Relaxed structures: Im-3m Li(110) on Pm-3m TmMg(110)

9 cells of Li(110) on 4 of TmMg(110), with [1-11] along [1-12]; the film is strained by +1.4% and +1.4% in the plane and −1.0% along its normal. The learned potential PET-MAD placed the film on the substrate, for up to three pairs of terminations. DFT then relaxed up to 6 Å on each side of the interface, with the rest of the substrate held and the rest of the film rigid, and the same atoms of each slab alone.

The interface (Li45Mg20Tm20), relaxed in r2SCAN+rVV10:
85
Lattice="7.4722 5.2836 0 -7.4722 5.2836 0 0 0 36" pbc="T T F"
Mg -1.87 2.632 6.524
Mg 1.867 2.632 6.524
Mg -1.869 7.916 6.524
Mg 1.867 7.916 6.524
Tm -3.737 5.273 6.675
Tm -0.001 5.273 6.675
Tm 3.735 5.273 6.675
Tm -0.001 10.557 6.675
Tm -0.005 2.64 9.218
Tm 3.731 2.64 9.218
Tm -0.005 7.924 9.218
Tm 3.731 7.924 9.218
Mg -5.604 5.284 9.3
Mg -1.868 5.284 9.3
Mg 1.868 5.284 9.3
Mg 5.604 5.284 9.3
Tm 0 0 11.956
Mg -1.868 2.642 11.956
Mg 1.868 2.642 11.956
Tm -3.736 5.284 11.956
Tm 0 5.284 11.956
Tm 3.736 5.284 11.956
Mg -1.868 7.925 11.956
Mg 1.868 7.925 11.956
Tm -0.011 2.64 14.602
Mg -5.591 5.29 14.564
Mg -1.87 5.285 14.557
Mg 1.849 5.277 14.568
Mg 5.61 5.286 14.573
Tm -3.723 7.931 14.603
Tm -0.001 7.927 14.626
Tm 3.735 7.923 14.62
Tm -7.438 5.27 17.135
Tm 3.713 5.292 17.115
Mg 1.876 2.657 17.191
Tm -3.713 5.275 17.159
Tm -0.042 5.289 17.162
Mg -1.853 2.582 17.283
Mg 1.862 7.919 17.255
Mg -1.884 7.967 17.286
Li 3.506 3.189 19.648
Li 0.687 1.999 19.748
Li 3.506 7.442 19.696
Li 0.118 8.164 19.677
Li 5.698 5.336 19.882
Li -2.165 6.358 19.932
Li -1.525 3.716 19.963
Li -5.106 4.913 19.977
Li 1.372 5.286 19.97
Li -3.167 4.364 22.336
Li 2.928 4.906 22.295
Li -6.858 5.337 22.259
Li -0.549 5.984 22.322
Li 5.23 6.81 22.334
Li -4.282 7.052 22.285
Li 1.855 7.815 22.274
Li -1.719 8.732 22.252
Li 0.305 3.204 22.406
Li -0.667 0.774 24.729
Li 1.823 2.536 24.729
Li -1.498 3.71 24.729
Li 4.314 4.297 24.729
Li -4.819 4.884 24.729
Li 0.993 5.471 24.729
Li -2.328 6.645 24.729
Li 3.484 7.232 24.729
Li 0.163 8.406 24.729
Li 0.158 3.114 27.128
Li -3.163 4.288 27.128
Li 2.649 4.875 27.128
Li -6.484 5.462 27.128
Li -0.672 6.049 27.128
Li 5.139 6.636 27.128
Li -3.993 7.223 27.128
Li 1.818 7.811 27.128
Li -1.503 8.985 27.128
Li -0.677 0.774 29.474
Li 1.814 2.535 29.474
Li -1.507 3.709 29.474
Li 4.305 4.296 29.474
Li -4.828 4.883 29.474
Li 0.984 5.47 29.474
Li -2.337 6.644 29.474
Li 3.475 7.231 29.474
Li 0.154 8.405 29.474

The strained slab of Im-3m Li(110) alone (Li45), relaxed in r2SCAN+rVV10:
45
Lattice="7.4722 5.2836 0 -7.4722 5.2836 0 0 0 23.04" pbc="T T F"
Li -0.67 0.768 6.778
Li 1.82 2.529 6.778
Li -1.501 3.703 6.778
Li 4.311 4.29 6.778
Li -4.822 4.877 6.778
Li 0.99 5.464 6.778
Li -2.331 6.638 6.778
Li 3.481 7.225 6.778
Li 0.16 8.399 6.778
Li 0.165 3.111 9.123
Li -3.156 4.285 9.123
Li 2.656 4.872 9.123
Li -6.477 5.459 9.123
Li -0.665 6.046 9.123
Li 5.147 6.633 9.123
Li -3.986 7.22 9.123
Li 1.826 7.807 9.123
Li -1.495 8.981 9.123
Li -0.661 0.767 11.517
Li 1.83 2.529 11.517
Li -1.491 3.703 11.517
Li 4.321 4.29 11.517
Li -4.812 4.877 11.517
Li 1 5.464 11.517
Li -2.321 6.638 11.517
Li 3.49 7.225 11.517
Li 0.169 8.399 11.517
Li 0.164 3.107 13.916
Li -3.156 4.281 13.916
Li 2.655 4.868 13.916
Li -6.478 5.455 13.916
Li -0.666 6.042 13.916
Li 5.146 6.63 13.916
Li -3.987 7.216 13.916
Li 1.825 7.804 13.916
Li -1.496 8.978 13.916
Li -0.67 0.767 16.262
Li 1.821 2.528 16.262
Li -1.5 3.702 16.262
Li 4.311 4.289 16.262
Li -4.821 4.876 16.262
Li 0.99 5.463 16.262
Li -2.331 6.637 16.262
Li 3.481 7.224 16.262
Li 0.16 8.399 16.262
